Relaxed crystal structures

EuRh3B2 (P6/mmm), relaxed in PBE:
{"group": "P6/mmm", "cell": {"a": 5.63, "c": 2.948}, "sites": [["Eu", "1a", 0, 0, 0], ["Rh", "3g", 0.5, 0, 0.5], ["B", "2c", "1/3", "2/3", 0]]}

EuOs4B4 (P42/n), relaxed in PBE:
{"group": "P4_2/n", "origin": 2, "cell": {"a": 7.594, "c": 4.014}, "sites": [["Eu", "2b", 0.25, 0.25, 0.75], ["Os", "8g", 0.6051, 0.1415, 0.1359], ["B", "8g", 0.5319, 0.4141, 0.1375]]}

EuRu4B4 (P42/n), relaxed in PBE:
{"group": "P4_2/n", "origin": 2, "cell": {"a": 7.5, "c": 4.033}, "sites": [["Eu", "2b", 0.25, 0.25, 0.75], ["Ru", "8g", 0.6068, 0.1397, 0.1383], ["B", "8g", 0.5415, 0.4173, 0.1386]]}

EuCr2B6 (Immm), relaxed in PBE:
{"group": "Immm", "cell": {"a": 6.555, "b": 8.337, "c": 3.066}, "sites": [["Eu", "2a", 0, 0, 0], ["Cr", "4h", 0, 0.3446, 0.5], ["B", "4f", 0.1383, 0.5, 0], ["B", "8n", 0.2361, 0.3025, 0]]}

EuRe2B6 (Immm), relaxed in PBE:
{"group": "Immm", "cell": {"a": 6.852, "b": 8.603, "c": 3.136}, "sites": [["Eu", "2a", 0, 0, 0], ["Re", "4h", 0, 0.3413, 0.5], ["B", "4f", 0.1564, 0.5, 0], ["B", "8n", 0.2429, 0.3087, 0]]}

EuCrReB6 (Imm2), relaxed in PBE:
{"group": "Imm2", "cell": {"a": 3.108, "b": 6.7, "c": 8.465}, "sites": [["Eu", "2a", 0, 0, 0], ["Cr", "2b", 0, 0.5, 0.8423], ["Re", "2b", 0, 0.5, 0.1581], ["B", "4d", 0, 0.1451, 0.4972], ["B", "4d", 0, 0.2302, 0.3028], ["B", "4d", 0, 0.2479, 0.6923]]}

EuReMnB6 (Imm2), relaxed in PBE:
{"group": "Imm2", "cell": {"a": 3.126, "b": 6.639, "c": 8.437}, "sites": [["Eu", "2a", 0, 0, 0], ["Mn", "2b", 0, 0.5, 0.8423], ["Re", "2b", 0, 0.5, 0.1595], ["B", "4d", 0, 0.144, 0.4966], ["B", "4d", 0, 0.2277, 0.3023], ["B", "4d", 0, 0.249, 0.6914]]}

EuRe2B6 (Cmmm), relaxed in PBE:
{"group": "Cmmm", "cell": {"a": 4.596, "b": 11.558, "c": 3.567}, "sites": [["Eu", "2a", 0, 0, 0], ["Re", "4i", 0, 0.2949, 0], ["B", "4j", 0, 0.4241, 0.5], ["B", "8q", 0.1906, 0.1725, 0.5]]}

EuRu4B4 (P42/nmc), relaxed in PBE:
{"group": "P4_2/nmc", "origin": 1, "cell": {"a": 5.391, "c": 7.359}, "sites": [["Eu", "2b", 0, 0, 0.5], ["Ru", "8g", 0, 0.2447, 0.1382], ["B", "8g", 0, 0.3272, 0.849]]}

EuFe2Os2B4 (P-4), relaxed in PBE:
{"group": "P-4", "cell": {"a": 7.312, "c": 3.958}, "sites": [["Eu", "1a", 0, 0, 0], ["Eu", "1d", 0.5, 0.5, 0.5], ["Os", "4h", 0.3623, 0.8791, 0.3862], ["Fe", "4h", 0.138, 0.608, 0.1145], ["B", "4h", 0.3091, 0.1624, 0.3853], ["B", "4h", 0.215, 0.3265, 0.1086]]}

EuCo2Os2B4 (P-4), relaxed in PBE:
{"group": "P-4", "cell": {"a": 7.344, "c": 3.919}, "sites": [["Eu", "1a", 0, 0, 0], ["Eu", "1d", 0.5, 0.5, 0.5], ["Os", "4h", 0.3622, 0.8802, 0.3878], ["Co", "4h", 0.1439, 0.6079, 0.1094], ["B", "4h", 0.3055, 0.1597, 0.3894], ["B", "4h", 0.2165, 0.3274, 0.1076]]}

EuRe2Ru2B4 (P-4), relaxed in PBE:
{"group": "P-4", "cell": {"a": 7.491, "c": 4.126}, "sites": [["Eu", "1a", 0, 0, 0], ["Eu", "1d", 0.5, 0.5, 0.5], ["Re", "4h", 0.3608, 0.8868, 0.3804], ["Ru", "4h", 0.143, 0.6125, 0.1229], ["B", "4h", 0.2968, 0.1695, 0.3794], ["B", "4h", 0.2063, 0.3306, 0.1165]]}
